Relaxed crystal structures

MoGa2B (P4/nmm), relaxed in r2SCAN:
{"group": "P4/nmm", "origin": 2, "cell": {"a": 3.116, "c": 12.095}, "sites": [["Mo", "2c", 0.25, 0.25, 0.0835], ["Ga", "2c", 0.25, 0.25, 0.4174], ["Ga", "2c", 0.25, 0.25, 0.7259], ["B", "2c", 0.25, 0.25, 0.9032]]}

MoGa2B (Cmmm), relaxed in r2SCAN:
{"group": "Cmmm", "cell": {"a": 3.109, "b": 21.689, "c": 3.252}, "sites": [["Ga", "4j", 0, 0.0568, 0.5], ["Ga", "4i", 0.5, 0.121, 0], ["Mo", "4j", 0, 0.1942, 0.5], ["B", "4i", 0.5, 0.2287, 0]]}

MoGa2B (P-3m1), relaxed in r2SCAN:
{"group": "P-3m1", "cell": {"a": 3.034, "c": 13.938}, "sites": [["Mo", "2c", 0, 0, 0.1089], ["B", "2d", "1/3", "2/3", 0], ["Ga", "2d", "1/3", "2/3", 0.2597], ["Ga", "2d", "1/3", "2/3", 0.5805]]}

MoGaB (P-3m1), relaxed in r2SCAN:
{"group": "P-3m1", "cell": {"a": 3.003, "c": 9.619}, "sites": [["Mo", "2c", 0, 0, 0.1609], ["B", "2d", "1/3", "2/3", 0.0001], ["Ga", "2d", "1/3", "2/3", 0.3838]]}

MoGa2B (P-1), relaxed in r2SCAN:
{"group": "P-1", "cell": {"a": 4.504, "b": 4.502, "c": 10.911, "alpha": 84.37, "beta": 84.34, "gamma": 92.45}, "sites": [["B", "2i", 0.1147, 0.1145, 0.0432], ["B", "2i", 0.6143, 0.6145, 0.0416], ["Mo", "2i", 0.5982, 0.0932, 0.1123], ["Mo", "2i", 0.0961, 0.6011, 0.112], ["Ga", "2i", 0.0674, 0.0893, 0.2596], ["Ga", "2i", 0.5542, 0.5321, 0.2587], ["Ga", "2i", 0.015, 0.5905, 0.3894], ["Ga", "2i", 0.5416, 0.9633, 0.3895]]}

MoGa2B (P-1), relaxed in r2SCAN:
{"group": "P-1", "cell": {"a": 4.406, "b": 4.419, "c": 59.936, "alpha": 88.93, "beta": 91.04, "gamma": 90.34}, "sites": [["B", "2i", 0.1271, 0.1228, 0.0086], ["B", "2i", 0.6271, 0.6229, 0.0086], ["Mo", "2i", 0.63, 0.1199, 0.0203], ["Mo", "2i", 0.13, 0.6199, 0.0203], ["Mo", "2i", 0.1373, 0.1123, 0.0504], ["Mo", "2i", 0.6374, 0.6124, 0.0504], ["B", "2i", 0.6402, 0.1094, 0.0621], ["B", "2i", 0.1403, 0.6094, 0.0621], ["B", "2i", 0.8944, 0.8552, 0.0791], ["B", "2i", 0.3944, 0.3552, 0.0791], ["Mo", "2i", 0.3974, 0.8521, 0.0912], ["Mo", "2i", 0.8974, 0.3521, 0.0912], ["Mo", "2i", 0.9046, 0.8447, 0.1207], ["Mo", "2i", 0.4046, 0.3447, 0.1207], ["B", "2i", 0.4077, 0.8416, 0.1331], ["B", "2i", 0.9077, 0.3416, 0.133], ["B", "2i", 0.6616, 0.0875, 0.1496], ["B", "2i", 0.1618, 0.5874, 0.1497], ["Mo", "2i", 0.1644, 0.0847, 0.1614], ["Mo", "2i", 0.6648, 0.5843, 0.1614], ["Ga", "2i", 0.6717, 0.0723, 0.1908], ["Ga", "2i", 0.1723, 0.5821, 0.1908], ["Ga", "2i", 0.6819, 0.1414, 0.2316], ["Ga", "2i", 0.1825, 0.4911, 0.2315], ["Ga", "2i", 0.6881, 0.6354, 0.2562], ["Ga", "2i", 0.1884, 0.9846, 0.2562], ["Ga", "2i", 0.6985, 0.4701, 0.296], ["Ga", "2i", 0.198, 0.1306, 0.296], ["Ga", "2i", 0.7046, 0.9643, 0.3205], ["Ga", "2i", 0.2044, 0.6241, 0.3205], ["Ga", "2i", 0.7141, 0.116, 0.3601], ["Ga", "2i", 0.2144, 0.4524, 0.3601], ["Ga", "2i", 0.7202, 0.6096, 0.3844], ["Ga", "2i", 0.2207, 0.9465, 0.3844], ["Ga", "2i", 0.7307, 0.4359, 0.4239], ["Ga", "2i", 0.2304, 0.1004, 0.424], ["Ga", "2i", 0.737, 0.93, 0.4483], ["Ga", "2i", 0.2366, 0.5941, 0.4483], ["Ga", "2i", 0.7467, 0.0852, 0.4878], ["Ga", "2i", 0.2471, 0.4208, 0.4878]]}

MoGa2B (Pmmm), relaxed in r2SCAN:
{"group": "Pmmm", "cell": {"a": 5.958, "b": 6.098, "c": 28.059}, "sites": [["Mo", "2i", 0.2471, 0, 0], ["Mo", "2k", 0.2525, 0.5, 0], ["B", "4u", 0, 0.25, 0.0331], ["B", "4v", 0.5, 0.2487, 0.033], ["B", "8A", 0.25, 0.2495, 0.0669], ["Mo", "2q", 0, 0, 0.0935], ["Mo", "2r", 0, 0.5, 0.092], ["Mo", "2s", 0.5, 0, 0.0925], ["Mo", "2t", 0.5, 0.5, 0.0933], ["Ga", "8A", 0.2535, 0.2575, 0.1586], ["Ga", "8A", 0.2436, 0.235, 0.2476], ["Mo", "2q", 0, 0, 0.3025], ["Ga", "8A", 0.2505, 0.2505, 0.3524], ["Mo", "2t", 0.5, 0.5, 0.4018], ["Ga", "8A", 0.244, 0.2535, 0.4543]]}

Mo3Ga2B4 (Pmmm), relaxed in r2SCAN:
{"group": "Pmmm", "cell": {"a": 3.017, "b": 3.101, "c": 11.265}, "sites": [["Mo", "1a", 0, 0, 0], ["B", "2t", 0.5, 0.5, 0.0815], ["B", "2r", 0, 0.5, 0.1656], ["Mo", "2s", 0.5, 0, 0.2288], ["Ga", "2r", 0, 0.5, 0.3909]]}

MoGaB (P-6m2), relaxed in r2SCAN:
{"group": "P-6m2", "cell": {"a": 3.018, "c": 9.733}, "sites": [["Mo", "2g", 0, 0, 0.1585], ["B", "1c", "1/3", "2/3", 0], ["B", "1e", "2/3", "1/3", 0], ["Ga", "2h", "1/3", "2/3", 0.3735]]}

MoGa2B (Cmcm), relaxed in r2SCAN:
{"group": "Cmcm", "cell": {"a": 3.155, "b": 8.32, "c": 7.76}, "sites": [["Mo", "4c", 0, 0.4087, 0.25], ["Ga", "8f", 0, 0.133, 0.0605], ["B", "4c", 0, 0.7109, 0.25]]}

MoGa2B (Cmcm), relaxed in r2SCAN:
{"group": "Cmcm", "cell": {"a": 3.132, "b": 121.108, "c": 3.108}, "sites": [["B", "4c", 0, 0.0043, 0.25], ["Mo", "4c", 0.5, 0.01, 0.75], ["Mo", "4c", 0, 0.0249, 0.25], ["B", "4c", 0.5, 0.0307, 0.75], ["B", "4c", 0, 0.0392, 0.75], ["Mo", "4c", 0.5, 0.0451, 0.25], ["Mo", "4c", 0, 0.0597, 0.75], ["B", "4c", 0.5, 0.0658, 0.25], ["B", "4c", 0.5, 0.074, 0.75], ["Mo", "4c", 0, 0.0799, 0.25], ["Ga", "4c", 0.5, 0.0942, 0.75], ["Ga", "4c", 0.5, 0.1146, 0.75], ["Ga", "4c", 0, 0.127, 0.25], ["Ga", "4c", 0, 0.1473, 0.25], ["Ga", "4c", 0.5, 0.1594, 0.75], ["Ga", "4c", 0.5, 0.1796, 0.75], ["Ga", "4c", 0, 0.1917, 0.25], ["Ga", "4c", 0, 0.2119, 0.25], ["Ga", "4c", 0.5, 0.2238, 0.75], ["Ga", "4c", 0.5, 0.244, 0.75]]}

MoGa2B (P-1), relaxed in r2SCAN:
{"group": "P-1", "cell": {"a": 4.272, "b": 4.294, "c": 12.76, "alpha": 85.1, "beta": 94.88, "gamma": 90.91}, "sites": [["B", "2i", 0.1346, 0.1154, 0.0383], ["B", "2i", 0.6346, 0.6155, 0.0383], ["Mo", "2i", 0.6498, 0.1005, 0.0993], ["Mo", "2i", 0.1498, 0.5999, 0.0993], ["Ga", "2i", 0.1851, 0.0627, 0.241], ["Ga", "2i", 0.6853, 0.5669, 0.241], ["Ga", "2i", 0.2333, 0.0595, 0.4356], ["Ga", "2i", 0.7344, 0.4727, 0.4356]]}

MoGa2B (P2/c), relaxed in r2SCAN:
{"group": "P2/c", "cell": {"a": 4.36, "b": 24.44, "c": 4.383, "beta": 91.05}, "sites": [["Mo", "2e", 0, 0.0358, 0.25], ["Mo", "2f", 0.5, 0.9642, 0.25], ["Mo", "4g", 0.2502, 0.1369, 0.4998], ["Ga", "4g", 0.2491, 0.3096, 0.0706], ["Ga", "4g", 0.2495, 0.2095, 0.9961], ["Ga", "4g", 0.2495, 0.3714, 0.5709], ["Ga", "4g", 0.2507, 0.4693, 0.4237], ["B", "2e", 0, 0.9327, 0.25], ["B", "2f", 0.5, 0.0672, 0.25], ["B", "4g", 0.2499, 0.1074, 0]]}
